Relaxed point defects in TiSiFeRu (F-43m)

Each is one defect in a periodic cell, named by the atoms that it adds and removes. Nearby atoms may have rearranged, and its site needn't be the most stable one. Unless it was free, the lattice is the bulk crystal's, which may come from another functional.

One Fe vacancy (Fe35Ru36Si36Ti36, charge -2), relaxed in r2SCAN:
143
Lattice="0 -5.8214 11.6428 11.6428 0 5.8214 -5.8214 11.6428 0" pbc="T T T"
Ti 0.074 0.075 0.074
Fe -1.455 4.365 1.452
Ru -1.455 7.276 1.454
Ru -4.366 10.154 1.454
Ti 2.835 0.074 2.836
Ti 0.072 2.837 2.838
Si 0.001 0.003 2.906
Si 2.906 2.908 2.907
Ti -2.901 5.808 2.906
Si 0.006 5.82 2.908
Ti 2.911 5.834 2.915
Si -2.914 8.736 2.904
Ti -0.006 8.745 2.91
Ru -1.431 4.34 4.341
Ru -1.48 10.21 4.341
Fe 1.45 -1.456 4.364
Fe -1.459 1.449 4.367
Ru 1.453 1.454 4.397
Fe 4.363 1.46 4.368
Ru 7.275 1.454 4.367
Fe 1.458 4.37 4.368
Ru 4.363 4.365 4.366
Ru -4.362 7.268 4.355
Fe -1.453 7.277 4.359
Ru 1.455 7.287 4.368
Fe 4.369 7.286 4.372
Fe 1.454 10.196 4.369
Ti -0.003 -0.002 5.828
Si 2.904 0.003 5.817
Ti 5.807 0.001 5.816
Si 8.734 0.003 5.827
Ti -2.903 2.906 5.811
Si 0.003 2.906 5.816
Ti 2.909 2.911 5.83
Si 5.813 2.906 5.823
Ti 8.724 2.909 5.821
Si -2.901 5.813 5.806
Ti 0.002 5.816 5.81
Si 2.907 5.824 5.819
Ti 5.821 5.819 5.821
Si 8.733 5.816 5.823
Si -5.817 8.731 5.814
Ti -2.912 8.737 5.808
Si -0.009 8.741 5.813
Ti 2.915 8.743 5.823
Si 5.825 8.738 5.825
Fe -4.361 7.275 7.245
Ru 1.455 -1.458 7.275
Fe 4.357 -1.457 7.277
Ru 7.264 -1.459 7.277
Ru 4.355 1.449 7.284
Fe 7.244 1.45 7.278
Ru -1.458 1.454 7.279
Fe 1.451 1.455 7.306
Ru 10.153 1.452 7.277
Fe -1.45 4.363 7.268
Ru 1.454 4.368 7.279
Fe 4.364 4.366 7.281
Ru 7.272 4.356 7.276
Fe 7.277 7.248 7.273
Ru -1.453 7.275 7.264
Fe 1.454 7.278 7.276
Ru 4.363 7.273 7.275
Fe 4.363 10.186 7.281
Ti 0.001 -2.91 8.725
Si 2.908 -2.916 8.734
Ti 5.81 -2.913 8.737
Si 0.001 -0.001 8.738
Ti 2.905 -0.01 8.745
Si 5.806 -0.01 8.74
Ti 8.719 -0.004 8.732
Si -2.911 2.913 8.731
Ti -0.001 2.911 8.734
Si 2.907 2.908 8.737
Ti 5.817 2.904 8.733
Si 8.735 2.902 8.728
Ti -2.907 5.821 8.72
Si -0.002 5.825 8.73
Ti 2.91 5.822 8.731
Si 5.824 5.817 8.729
Si 2.908 8.734 8.729
Ti 5.82 8.723 8.731
Ru 1.458 -4.368 10.153
Ru -1.455 -1.457 10.188
Fe 1.451 -1.455 10.19
Ru 4.342 -1.481 10.211
Fe 7.267 -1.46 10.192
Ru 10.186 -1.457 10.184
Ru 7.268 1.448 10.19
Fe -1.456 1.457 10.185
Ru 1.455 1.458 10.196
Fe 4.361 1.452 10.196
Fe -4.36 4.366 10.185
Ru -1.456 4.368 10.186
Fe 1.459 4.368 10.188
Ru 4.366 4.364 10.188
Fe 7.281 4.359 10.184
Fe -1.454 7.273 10.185
Ru 1.457 7.276 10.184
Fe 4.365 7.273 10.186
Si 0.003 -2.914 11.648
Si 5.815 -2.914 11.647
Ti 8.734 -2.911 11.643
Ti -0.001 0.008 11.644
Ti 5.811 -0.009 11.647
Si 8.731 0 11.641
Ti -2.909 2.904 11.64
Si 0.001 2.918 11.648
Ti 2.911 2.914 11.65
Si 5.824 2.908 11.645
Si -2.914 5.826 11.646
Ti 0.008 5.823 11.642
Si 2.915 5.825 11.646
Ti 5.828 5.821 11.639
Ti 2.837 -2.984 11.716
Si 2.907 -0.003 11.652
Ru 4.398 -4.365 13.097
Fe 7.306 -4.361 13.1
Fe 4.366 -1.452 13.104
Ru 7.279 -1.454 13.098
Fe 10.184 -1.455 13.098
Ru 1.456 -1.423 13.1
Fe 1.456 1.486 13.104
Ru 4.369 1.462 13.104
Fe 7.277 1.456 13.099
Fe -1.454 4.369 13.094
Ru 1.463 4.375 13.102
Fe 4.374 4.371 13.102
Ru 7.283 4.362 13.09
Ru 4.375 7.276 13.093
Si 5.817 -5.814 14.55
Ti 5.827 -2.909 14.556
Si 8.738 -2.912 14.555
Si 5.819 0.001 14.554
Ti 8.732 -0.001 14.554
Si 2.919 2.927 14.564
Ti 5.825 2.921 14.562
Ti 2.923 5.827 14.563
Si 5.83 5.826 14.557
Fe 10.189 -4.362 16.01
Fe 7.275 -1.452 16.009
Ru 7.277 1.452 16.006
Ru 4.391 4.39 16.033
